Relaxed structures: Pm-3m SrZrO3(110) on P21/c As2S3(010)

2 cells of SrZrO3(110) on 1 of As2S3(010), with [001] along [100]; the film is strained by +2.9% and −2.1% in the plane and +0.4% along its normal. The learned potential PET-MAD placed the film on the substrate, for up to three pairs of terminations. DFT then relaxed up to 6 Å on each side of the interface, with the rest of the substrate held and the rest of the film rigid, and the same atoms of each slab alone.

The interface (16 As, 42 O, 24 S, 14 Sr and 14 Zr atoms), relaxed in r2SCAN+rVV10:
110
Lattice="4.2578 0 0 -0.0884 11.4716 0 0 0 51.2" pbc="T T F"
S 0.107 9.723 6.549
S 0.158 4.653 6.644
As 1.598 11.314 7.225
As 1.663 3.079 7.325
S 2.47 7.175 7.549
S 0.378 1.438 8.271
As 3.75 8.818 8.527
As 3.77 5.612 8.586
S 2.23 10.385 9.174
S 2.284 4.006 9.299
S 2.025 7.484 11.356
S 2.08 1.14 11.536
As 0.55 5.888 12.086
As 0.57 2.692 12.21
S 3.926 10.07 12.354
S 1.842 4.334 13.189
As 2.655 8.428 13.333
As 2.724 0.152 13.457
S 4.164 6.875 14.007
S 4.198 1.748 14.187
S -0.028 9.724 16.161
S 0.005 4.596 16.341
As 1.446 11.32 16.891
As 1.515 3.043 17.015
S 2.328 7.137 17.159
S 0.243 1.402 17.994
As 3.599 8.779 18.137
As 3.619 5.584 18.261
S 2.09 10.332 18.812
S 2.145 3.988 18.991
S 2.411 1.329 20.999
S 2.504 7.45 21.022
As 1.03 6.118 21.755
As 0.952 2.881 21.864
S 0.169 10.181 21.86
As 2.992 0.148 22.788
S 2.336 4.348 22.803
As 3.652 8.973 23.628
S 0.147 1.685 23.771
S 0.696 7.143 23.914
O 0.125 9.85 25.044
O 0.211 4.146 25.363
Sr 2.347 3.059 25.852
Zr 0.248 0.119 26.295
O 2.365 0.185 26.276
Zr 0.168 5.78 26.325
Sr 2.213 8.677 26.393
O 2.316 5.995 26.521
O 0.21 1.908 27.271
O 0.129 7.767 27.315
O 0.169 10.536 27.936
O 0.196 4.845 28.098
Zr 0.201 3 29.046
O 2.328 2.934 29.136
Zr 0.139 8.709 29.107
O 2.272 8.757 29.093
Sr 2.359 0.083 29.233
Sr 2.319 5.717 29.208
O 0.203 1.544 30.571
O 0.181 4.412 30.571
O 0.159 7.28 30.571
O 0.136 10.148 30.571
Zr 0.214 0.11 32.04
O 2.343 0.11 32.04
Sr 2.321 2.978 32.04
Zr 0.17 5.846 32.04
O 2.298 5.846 32.04
Sr 2.276 8.714 32.04
O 0.203 1.544 33.509
O 0.181 4.412 33.509
O 0.159 7.28 33.509
O 0.136 10.148 33.509
Sr 2.343 0.11 34.978
Zr 0.192 2.978 34.978
O 2.321 2.978 34.978
Sr 2.298 5.846 34.978
Zr 0.147 8.714 34.978
O 2.276 8.714 34.978
O 0.203 1.544 36.447
O 0.181 4.412 36.447
O 0.159 7.28 36.447
O 0.136 10.148 36.447
Zr 0.214 0.11 37.916
O 2.343 0.11 37.916
Sr 2.321 2.978 37.916
Zr 0.17 5.846 37.916
O 2.298 5.846 37.916
Sr 2.276 8.714 37.916
O 0.203 1.544 39.385
O 0.181 4.412 39.385
O 0.159 7.28 39.385
O 0.136 10.148 39.385
Sr 2.353 0.01 40.696
Sr 2.309 5.746 40.696
Zr 0.194 2.967 40.9
O 2.321 3.016 40.856
Zr 0.149 8.703 40.9
O 2.277 8.752 40.856
O 0.184 4.844 41.924
O 0.14 10.58 41.924
O 0.198 1.932 42.636
O 0.154 7.668 42.636
Zr 0.175 5.704 43.68
Zr 0.131 11.44 43.68
O 2.345 0.32 43.783
Sr 2.319 2.947 43.784
O 2.3 6.056 43.783
Sr 2.275 8.683 43.784
O 0.18 4.041 44.648
O 0.135 9.777 44.648

The strained slab of Pm-3m SrZrO3(110) alone (42 O, 14 Sr and 14 Zr atoms), relaxed in r2SCAN+rVV10:
70
Lattice="4.2578 0 0 -0.0884 11.4716 0 0 0 33.6" pbc="T T F"
O 0.174 4.053 7.128
O 0.13 9.788 7.128
O 2.338 0.321 8.013
Sr 2.317 2.947 8
O 2.294 6.056 8.013
Sr 2.272 8.683 8
Zr 0.172 5.707 8.1
Zr 0.128 11.443 8.1
O 0.193 1.926 9.148
O 0.149 7.662 9.148
O 0.178 4.834 9.85
O 0.134 10.57 9.85
Zr 0.19 2.964 10.885
O 2.317 3.002 10.918
Zr 0.145 8.7 10.885
O 2.273 8.738 10.918
Sr 2.348 0.022 11.07
Sr 2.304 5.758 11.071
O 0.199 1.542 12.393
O 0.177 4.41 12.393
O 0.155 7.278 12.393
O 0.132 10.146 12.393
Zr 0.21 0.108 13.862
O 2.339 0.108 13.862
Sr 2.316 2.976 13.862
Zr 0.166 5.844 13.862
O 2.294 5.844 13.862
Sr 2.272 8.712 13.862
O 0.199 1.542 15.331
O 0.177 4.41 15.331
O 0.155 7.278 15.331
O 0.132 10.146 15.331
Sr 2.339 0.108 16.8
Zr 0.188 2.976 16.8
O 2.316 2.976 16.8
Sr 2.294 5.844 16.8
Zr 0.144 8.712 16.8
O 2.272 8.712 16.8
O 0.199 1.542 18.269
O 0.177 4.41 18.269
O 0.155 7.278 18.269
O 0.132 10.146 18.269
Zr 0.21 0.108 19.738
O 2.339 0.108 19.738
Sr 2.316 2.976 19.738
Zr 0.166 5.844 19.738
O 2.294 5.844 19.738
Sr 2.272 8.712 19.738
O 0.199 1.542 21.207
O 0.177 4.41 21.207
O 0.155 7.278 21.207
O 0.132 10.146 21.207
Sr 2.349 0.009 22.518
Sr 2.305 5.744 22.518
Zr 0.19 2.965 22.723
O 2.317 3.014 22.679
Zr 0.145 8.701 22.723
O 2.273 8.75 22.679
O 0.18 4.842 23.746
O 0.136 10.578 23.746
O 0.194 1.93 24.459
O 0.15 7.666 24.459
Zr 0.171 5.702 25.503
Zr 0.127 11.438 25.503
O 2.341 0.318 25.606
Sr 2.315 2.946 25.606
O 2.297 6.054 25.606
Sr 2.271 8.681 25.606
O 0.176 4.039 26.47
O 0.131 9.775 26.47
